Relaxed surfaces of AsS2K7 (Pnma)

Miller indices refer to the conventional cell with roughly a = 10.5 Å, b = 7.5 Å, c = 15.8 Å. A slab's termination, or an adsorbate's site, needn't be the most stable one. Unless it was free, the lattice is the bulk crystal's, which may come from another functional.

A (112) slab (20 As, 140 K and 40 S atoms), relaxed in r2SCAN+rVV10 with the first 80 atoms held:
200
Lattice="12.9225 0 0 -4.3737 19.8877 0 0 0 39.7924" pbc="T T F"
As 8.488 19.516 15.209
K -1.107 19.4 15.423
K 5.163 19.79 15.429
S 4.247 2.499 15.513
K 7.535 2.607 15.54
K 0.994 2.731 15.781
K 5.213 5.45 15.874
As 8.538 5.732 16.083
K -1.057 5.553 16.249
K 6.382 8.494 16.302
S -0.083 8.575 16.361
K 3.032 8.618 16.509
K 9.778 8.802 16.779
S 4.352 11.457 16.788
K 1.063 11.511 16.886
K 7.605 11.775 16.946
K 5.454 14.35 17.224
K -1.292 14.658 17.335
S 8.515 14.812 17.339
K 2.058 14.89 17.402
S 0.034 17.529 17.643
K 6.491 17.451 17.579
K -3.082 17.683 17.647
K 3.095 17.991 17.757
K 5.318 0.678 18.036
K 11.859 0.942 18.096
S 8.571 0.995 18.193
K 3.144 3.651 18.202
K 9.89 3.835 18.472
S 0.083 3.878 18.62
K 6.541 3.959 18.68
K 1.057 6.9 18.732
As 4.385 6.721 18.898
K 7.709 7.003 19.108
K -0.994 9.722 19.201
K 5.387 9.846 19.441
S 8.676 9.954 19.468
K 3.385 12.551 19.553
K 9.655 12.94 19.558
As 0.061 12.825 19.773
As 4.214 15.799 20.02
K 7.541 15.683 20.235
K 0.889 16.072 20.24
S 8.521 18.669 20.324
K -1.113 18.777 20.351
K 5.268 18.901 20.592
K 0.939 1.732 20.685
As 4.263 2.014 20.894
K 7.591 1.836 21.06
K 2.107 4.777 21.113
S 8.565 4.858 21.172
K 11.68 4.9 21.32
K 5.504 5.085 21.59
S 0.077 7.74 21.599
K 9.711 7.793 21.697
K 3.33 8.057 21.757
K 1.18 10.633 22.035
K 7.356 10.94 22.146
S 4.241 11.095 22.15
K -2.217 11.172 22.213
K 2.217 13.733 22.39
S 8.682 13.811 22.454
K 5.566 13.965 22.458
K -1.18 14.273 22.568
K -3.33 16.848 22.847
K 3.211 17.113 22.907
S -0.077 17.166 23.004
K 7.419 19.821 23.013
K 5.616 0.118 23.283
S 8.731 0.161 23.431
K 2.266 0.242 23.491
K 9.705 3.182 23.543
As 0.11 3.004 23.709
K 3.435 3.286 23.919
K 7.655 6.004 24.012
K 1.113 6.129 24.252
S 4.401 6.237 24.279
K -0.889 8.833 24.364
K 5.381 9.223 24.369
As 8.709 9.107 24.584
K 0.193 2.085 7.345
S 0.134 5.105 7.854
K 3.364 5.203 7.877
K 10.119 5.191 7.906
K -1.4 11.196 8.06
K 1.239 7.887 8.311
K 7.399 8.333 8.343
S 4.307 8.403 8.499
K 5.586 11.239 8.595
K 9.711 14.355 8.766
S 8.604 11.285 8.87
K 1.992 11.281 9.068
K 3.277 14.613 9.1
As 0.014 14.04 9.215
K 7.378 17.251 9.27
K 3.203 0.32 9.571
K 1.111 17.192 9.569
K 9.495 0.394 9.684
S 4.348 17.335 9.947
As 12.774 0.364 10.056
As 4.157 3.319 10.441
K 7.352 3.345 10.429
K 0.906 3.575 10.415
S 8.681 6.205 10.48
K -0.959 6.32 10.657
K 5.326 6.403 10.748
K 9.558 9.182 10.946
As -0.046 9.469 11.053
K -2.209 12.208 11.24
S 4.218 12.342 11.233
K 3.344 9.262 11.326
K 7.353 12.336 11.545
S 8.632 15.194 11.75
K 1.186 12.576 11.906
K 5.348 15.204 11.981
K -1.074 15.515 11.992
K -3.269 18.092 12.244
S -0.203 18.553 12.298
K 2.919 18.368 12.475
K 6.217 18.598 12.471
K 2.216 1.269 12.712
S 8.638 1.39 12.689
K 5.544 1.472 12.796
K 11.714 1.814 12.869
K 9.6 4.38 13.117
S -0.067 4.724 13.33
K 3.202 4.69 13.263
K 7.428 7.352 13.288
K 1.264 7.6 13.587
S 4.389 7.619 13.77
K 5.34 10.664 13.833
K 10.82 7.631 13.855
As 8.667 10.419 14.029
K -0.924 10.716 14.187
K 3.292 13.458 14.314
K 9.671 13.572 14.525
S 0.043 13.671 14.621
K 7.662 16.272 14.659
K 0.951 16.674 14.674
As 4.314 16.54 14.955
As -0.04 12.083 24.838
K 3.323 11.949 25.119
K 9.535 12.352 25.133
S 4.232 14.952 25.171
K 7.525 15.051 25.267
K 0.983 15.165 25.478
K 5.198 17.908 25.605
As 8.53 18.204 25.764
K 10.751 1.104 25.937
S 4.259 1.117 26.023
K -1.065 17.959 25.96
K 7.384 1.136 26.206
K 1.22 1.383 26.505
K 5.446 4.045 26.53
S 8.715 4.011 26.463
K -0.951 4.355 26.675
K 9.856 6.921 26.923
K 3.105 7.264 26.996
S 0.01 7.346 27.103
K 6.432 7.467 27.08
K -1.943 10.025 27.321
K 1.355 10.255 27.317
S 4.477 10.07 27.494
K 7.544 10.532 27.549
K 5.348 13.109 27.8
K -1.074 13.419 27.811
K 3.089 16.047 27.886
S 8.565 13.429 28.042
K -3.079 16.288 28.248
K 0.93 19.361 28.466
S 0.056 16.281 28.559
K 6.483 16.415 28.552
As 4.321 19.154 28.739
K 7.638 19.441 28.847
K 3.322 2.333 29.044
K 9.607 2.415 29.136
S -0.033 2.531 29.312
K 7.742 5.16 29.378
K 1.296 5.39 29.364
As 4.491 5.417 29.352
As 8.796 8.371 29.737
S -0.073 11.288 29.846
K -0.847 8.342 30.109
K 5.445 8.416 30.221
K 3.164 11.431 30.223
K 9.819 11.372 30.523
As 4.26 14.583 30.578
K 0.998 14.01 30.693
K 2.282 17.342 30.725
S 8.593 17.338 30.922
K 7.486 14.269 31.027
K -1.312 17.384 31.197
S 4.341 0.333 31.293
K 1.249 0.403 31.45
K 7.409 0.849 31.481
K 5.675 17.427 31.733
K 5.284 3.532 31.915
K 11.451 3.544 31.887
S 8.514 3.631 31.938
K 8.455 6.65 32.447

A (100) slab (8 As, 56 K and 16 S atoms), relaxed in r2SCAN+rVV10 with the first 40 atoms held:
80
Lattice="7.4321 0 0 0 15.7372 0 0 0 34.3169" pbc="T T F"
K 3.857 6.577 13.066
K 7.291 6.577 13.066
K 0.07 11.68 13.136
K 3.646 11.68 13.136
As 1.858 14.485 13.105
S 1.858 4.159 13.273
S 1.858 9.036 13.281
K 5.574 14.67 13.276
K 0.059 1.603 13.357
K 3.657 1.603 13.357
K 3.775 9.472 15.674
K 7.373 9.472 15.674
S 5.574 1.168 15.751
K 1.858 6.801 15.755
S 5.574 12.027 15.758
K 3.786 3.811 15.895
K 7.362 3.811 15.895
As 5.574 6.616 15.926
K 0.141 14.445 15.965
K 3.575 14.445 15.965
K 3.857 1.292 18.351
K 7.291 1.292 18.351
As 1.858 9.121 18.391
K 0.07 11.926 18.422
K 3.646 11.926 18.422
S 1.858 3.71 18.559
K 0.059 6.265 18.642
K 3.657 6.265 18.642
K 5.574 8.936 18.562
S 1.858 14.569 18.566
K 1.858 1.067 21.041
S 5.574 6.701 21.036
S 5.574 11.578 21.044
K 3.775 14.134 20.96
K 7.373 14.134 20.96
As 5.574 1.252 21.212
K 3.786 4.057 21.181
K 7.362 4.057 21.181
K 0.141 9.161 21.251
K 3.575 9.161 21.251
K 3.743 1.32 7.586
K 7.405 1.32 7.586
K 0.194 12.02 7.631
K 3.522 12.02 7.631
K 0.2 6.236 7.736
K 3.516 6.236 7.736
As 1.858 9.146 7.782
S 1.858 14.625 7.932
K 5.574 9.133 7.987
S 1.858 3.675 8.211
S 5.574 6.714 10.191
S 5.574 11.571 10.266
K 3.761 14.149 10.321
K 7.387 14.149 10.321
K 1.858 1.132 10.411
As 5.574 1.243 10.531
K 3.806 4.095 10.58
K 7.342 4.095 10.58
K 0.16 9.144 10.616
K 3.556 9.144 10.616
K 3.876 6.593 23.701
K 7.272 6.593 23.701
K 0.09 11.642 23.736
K 3.626 11.642 23.736
As 1.858 14.494 23.786
K 5.574 14.605 23.906
K 0.045 1.589 23.996
K 3.671 1.589 23.996
S 1.858 4.166 24.051
S 1.858 9.023 24.126
S 5.574 12.062 26.106
K 1.858 6.604 26.33
S 5.574 1.112 26.385
As 5.574 6.592 26.535
K 3.916 9.501 26.581
K 7.232 9.501 26.581
K 3.91 3.718 26.686
K 7.238 3.718 26.686
K 0.027 14.417 26.731
K 3.689 14.417 26.731

A (012) slab (12 As, 84 K and 24 S atoms), relaxed in r2SCAN+rVV10 with the first 56 atoms held:
120
Lattice="10.5714 0 0 0 21.6472 0 0 0 33.2348" pbc="T T F"
As 6.518 8.637 13.056
S 1.408 8.699 13.114
K 9.168 19.595 13.183
K 1.193 11.86 13.35
K 4.093 0.843 13.555
K 9.087 1.206 13.623
K 6.77 11.948 13.709
S 3.885 3.973 13.762
S 9.171 4.299 14.07
K 1.484 17.971 14.123
K 3.802 7.066 14.209
K 9.378 7.429 14.277
K 6.479 18.059 14.482
K 3.882 10.324 14.649
S 6.694 21.22 14.718
As 1.232 21.282 14.776
K 9.308 13.642 15.132
K 6.549 2.723 15.233
K 4.022 13.821 15.3
K 1.264 2.902 15.402
As 9.339 16.909 15.758
S 3.878 16.971 15.816
K 6.689 6.22 15.884
K 4.093 20.132 16.051
K 1.193 9.115 16.256
K 6.77 9.478 16.324
K 9.087 20.22 16.411
S 1.401 12.245 16.463
K 3.802 4.596 16.824
S 6.686 12.571 16.772
K 1.484 15.338 16.91
K 6.479 15.701 16.978
K 9.378 4.684 17.183
S 9.163 7.845 17.419
K 1.404 18.596 17.35
As 4.054 7.907 17.477
K 6.549 0.267 17.833
K 9.308 10.995 17.935
K 1.264 0.446 18.002
K 4.022 11.174 18.103
As 6.518 3.534 18.459
S 1.408 3.596 18.517
K 9.168 14.492 18.586
K 1.193 6.756 18.753
K 4.093 17.386 18.958
K 9.087 17.75 19.026
K 6.77 6.845 19.112
S 3.885 20.517 19.165
K 1.484 12.868 19.526
S 9.171 20.843 19.473
K 3.802 1.962 19.612
K 9.378 2.326 19.68
K 6.479 12.956 19.885
K 3.882 5.22 20.052
S 6.694 16.117 20.121
As 1.232 16.179 20.179
K 9.196 6.343 7.743
K 9.272 2.86 7.905
K 1.622 1.252 8.476
S 8.997 9.273 8.831
K 6.393 1.428 8.93
K 10.277 11.875 8.886
S 6.918 4.55 9.103
As 1.069 4.611 9.333
K 9.257 18.778 9.521
K 1.056 7.78 9.744
K 6.677 7.506 9.771
K 4.029 18.826 9.857
K 4.091 3.884 10.045
As 9.335 0.346 10.222
S 3.888 0.377 10.336
K 6.833 11.127 10.385
K 1.533 14.473 10.708
K 6.587 14.687 10.68
K 9.067 3.615 11.019
S 1.326 17.475 11.051
S 6.706 17.697 11.314
K 3.755 9.749 11.378
K 1.443 20.518 11.498
K 6.488 20.829 11.556
S 9.222 12.988 11.651
K 1.591 2.148 11.779
K 9.378 9.72 11.842
As 4.103 12.937 12.037
K 6.517 5.229 12.367
K 9.298 16.118 12.42
K 1.262 5.523 12.574
K 4.031 16.332 12.566
K 9.317 8.483 20.669
K 6.548 19.293 20.661
K 4.012 8.698 20.815
K 1.232 19.587 20.868
As 9.389 11.879 21.198
K 4.092 15.096 21.393
K 6.876 1.021 21.456
S 3.936 11.828 21.583
K 1.202 3.987 21.679
K 6.728 4.298 21.737
S 1.42 7.118 21.921
K 9.041 15.067 21.857
S 6.612 7.341 22.184
K 3.781 21.201 22.216
K 6.819 10.343 22.527
K 1.301 10.129 22.555
S 9.174 2.792 22.899
K 1.547 13.689 22.85
As 4.049 2.823 23.013
K 9.377 20.932 23.189
K 9.314 5.99 23.378
K 6.342 17.036 23.491
K 1.391 17.31 23.464
K 3.972 6.038 23.714
As 6.355 20.205 23.902
S 1.632 20.266 24.132
K 1.107 1.74 24.304
K 4.991 12.941 24.349
S 3.712 15.543 24.404
K 6.907 1.917 24.759
K 3.986 0.309 25.33
K 3.91 18.473 25.492
